Relaxed crystal structures

HfTaN3 (P6/mmm), relaxed in r2SCAN:
{"group": "P6/mmm", "cell": {"a": 5.504, "c": 5.673}, "sites": [["Hf", "2c", "1/3", "2/3", 0], ["Ta", "2d", "1/3", "2/3", 0.5], ["N", "6i", 0.5, 0, 0.2604]]}

HfTaN3 (C2/m), relaxed in r2SCAN:
{"group": "C2/m", "cell": {"a": 11.434, "b": 3.696, "c": 7.489, "beta": 118.38}, "sites": [["Ta", "4i", 0.5062, 0, 0.8031], ["Hf", "4i", 0.1918, 0, 0.6251], ["N", "4i", 0.3702, 0, 0.8916], ["N", "4i", 0.0563, 0, 0.748], ["N", "4i", 0.6549, 0, 0.4913]]}

HfWN3 (C2/m), no spin, relaxed in r2SCAN:
{"group": "C2/m", "cell": {"a": 10.774, "b": 3.859, "c": 6.389, "beta": 108.67}, "sites": [["W", "4i", 0.4899, 0, 0.7905], ["Hf", "4i", 0.1926, 0, 0.6497], ["N", "4i", 0.3531, 0, 0.9287], ["N", "4i", 0.0156, 0, 0.7397], ["N", "4i", 0.6546, 0, 0.5277]]}

HfTaN3 (Pcca), relaxed in r2SCAN:
{"group": "Pcca", "cell": {"a": 9.906, "b": 9.874, "c": 9.907}, "sites": [["Hf", "8f", 0.2498, 0.2496, 0.2494], ["Hf", "4d", 0.25, 0, 0.4659], ["Hf", "4c", 0, 0.4662, 0.25], ["Ta", "8f", 0.4651, 0.2502, 0.001], ["Ta", "4e", 0.25, 0.5, 0.0328], ["Ta", "4c", 0, 0.964, 0.25], ["N", "8f", 0.3932, 0.3784, 0.1464], ["N", "8f", 0.3839, 0.1558, 0.3928], ["N", "8f", 0.1569, 0.3939, 0.3824], ["N", "8f", 0.9008, 0.8788, 0.6515], ["N", "8f", 0.8806, 0.6518, 0.9016], ["N", "8f", 0.647, 0.8958, 0.8779]]}

HfTaN3 (Pba2), relaxed in r2SCAN:
{"group": "Pba2", "cell": {"a": 9.913, "b": 9.913, "c": 9.868}, "sites": [["Hf", "4c", 0.2497, -0.0005, 0.25], ["Hf", "4c", 0.5384, 0.7498, 0.7505], ["Hf", "4c", 0.2488, 0.213, 0.0002], ["Hf", "2a", 0, 0, 0.4649], ["Hf", "2b", 0, 0.5, 0.5375], ["Ta", "4c", 0.2488, 0.0013, 0.7504], ["Ta", "4c", 0.4643, 0.7506, 0.2508], ["Ta", "4c", 0.7518, 0.7131, 0.5008], ["Ta", "2a", 0, 0, 0.9625], ["Ta", "2b", 0, 0.5, 0.0384], ["N", "4c", 0.3937, 0.8974, 0.3804], ["N", "4c", 0.8909, 0.4151, 0.8813], ["N", "4c", 0.614, 0.5943, 0.6199], ["N", "4c", 0.0986, 0.0979, 0.1204], ["N", "4c", 0.3834, 0.1429, 0.156], ["N", "4c", 0.8772, 0.6427, 0.6548], ["N", "4c", 0.6191, 0.3646, 0.8418], ["N", "4c", 0.12, 0.8483, 0.3484], ["N", "4c", 0.156, 0.1344, 0.3925], ["N", "4c", 0.6524, 0.6267, 0.8959], ["N", "4c", 0.8344, 0.3691, 0.6089], ["N", "4c", 0.3539, 0.8702, 0.1064]]}

HfTaN3 (Pcca), relaxed in r2SCAN:
{"group": "Pcca", "cell": {"a": 9.897, "b": 9.908, "c": 9.897}, "sites": [["Hf", "4a", 0, 0, 0], ["Hf", "4b", 0, 0.5, 0], ["Hf", "4c", 0, 0.2193, 0.25], ["Hf", "4d", 0.25, 0, 0.2172], ["Ta", "4c", 0, 0.7139, 0.25], ["Ta", "4e", 0.25, 0.5, 0.2866], ["Ta", "8f", 0.215, 0.2465, 0.5022], ["N", "8f", 0.0927, 0.1356, 0.6455], ["N", "8f", 0.1038, 0.3746, 0.3565], ["N", "8f", 0.1299, 0.3526, 0.9002], ["N", "8f", 0.1342, 0.1467, 0.0929], ["N", "8f", 0.1466, 0.1037, 0.3752], ["N", "8f", 0.1474, 0.4025, 0.6323]]}
